Relaxed point defects in MgIn4HgSe8 (Pm)

Each is one defect in a periodic cell, named by the atoms that it adds and removes. Nearby atoms may have rearranged, and its site needn't be the most stable one. Unless it was free, the lattice is the bulk crystal's, which may come from another functional.

One In vacancy (Hg6In23Mg6Se48), relaxed in r2SCAN+rVV10:
83
Lattice="7.0944 -12.2802 0.0155 0 -24.5604 0 21.2529 -24.5604 -13.1946" pbc="T T T"
Se 22.323 -34.794 -11.841
Se 22.347 -38.926 -11.724
Se 22.347 -30.662 -11.724
Se 22.418 -51.097 -11.645
Se 22.404 -47.074 -11.631
Se 18.938 -45.036 -11.649
Se 22.418 -43.051 -11.645
Se 18.931 -40.945 -11.644
Se 18.84 -36.852 -11.592
Se 18.84 -32.736 -11.592
Se 18.931 -28.643 -11.644
Se 18.938 -24.551 -11.649
Hg 23.551 -36.82 -10.685
Hg 23.551 -32.768 -10.685
Hg 23.589 -53.213 -10.569
Hg 23.589 -40.936 -10.569
In 20.07 -34.794 -10.607
In 20.078 -47.074 -10.506
In 20.092 -42.989 -10.527
In 20.07 -38.886 -10.515
In 20.07 -30.701 -10.515
In 20.092 -26.599 -10.527
Hg 23.535 -49.086 -10.347
Hg 23.535 -45.062 -10.347
Se 16.461 -44.997 -8.055
Se 16.461 -24.591 -8.055
Se 16.456 -40.862 -7.957
Se 13.022 -38.886 -7.96
Se 13.022 -30.702 -7.96
Se 16.456 -28.725 -7.957
Se 13.164 -22.514 -8.036
Se 13.016 -34.794 -7.934
Se 12.948 -26.595 -7.949
Se 12.948 -18.433 -7.949
Se 16.422 -36.73 -7.742
Se 16.422 -32.858 -7.742
In 17.647 -47.074 -6.787
In 17.66 -42.929 -6.751
In 17.66 -26.659 -6.751
In 10.879 -22.514 -6.744
Mg 14.136 -40.943 -6.576
Mg 14.136 -28.645 -6.576
Mg 14.199 -24.604 -6.593
Mg 14.199 -20.424 -6.593
In 10.556 -26.574 -6.548
In 10.556 -18.453 -6.548
Mg 14.048 -36.819 -6.41
Mg 14.048 -32.769 -6.41
Se 11.654 -36.905 -5.272
Se 11.654 -32.683 -5.272
Se 15.332 -42.968 -5.198
Se 11.806 -28.642 -5.174
Se 15.332 -26.62 -5.198
Se 15.322 -22.514 -5.237
Se 11.806 -16.385 -5.174
Se 15.28 -38.909 -5.108
Se 15.28 -30.678 -5.108
Se 11.86 -24.543 -5.142
Se 11.86 -20.484 -5.142
Se 7.715 -22.514 -4.659
In 4.847 -24.557 -2.772
In 4.847 -20.471 -2.772
In 8.344 -34.794 -2.727
In 8.382 -30.721 -2.686
In 8.382 -14.307 -2.686
In 4.795 -28.657 -2.637
In 8.422 -26.518 -2.585
In 8.422 -18.51 -2.585
In 4.795 -16.37 -2.637
In 4.654 -12.255 -2.573
In 4.654 -8.212 -2.573
Se 6.601 -22.514 -2.543
Se 6.008 -30.716 -1.552
Se 6.008 -14.312 -1.552
Se 9.595 -36.792 -1.543
Se 9.595 -32.796 -1.543
Se 9.522 -28.687 -1.493
Se 5.966 -26.577 -1.54
Se 5.966 -18.45 -1.54
Se 9.522 -16.34 -1.493
Se 2.387 -12.237 -1.469
Se 6.005 -10.234 -1.538
Se 2.387 -8.23 -1.469
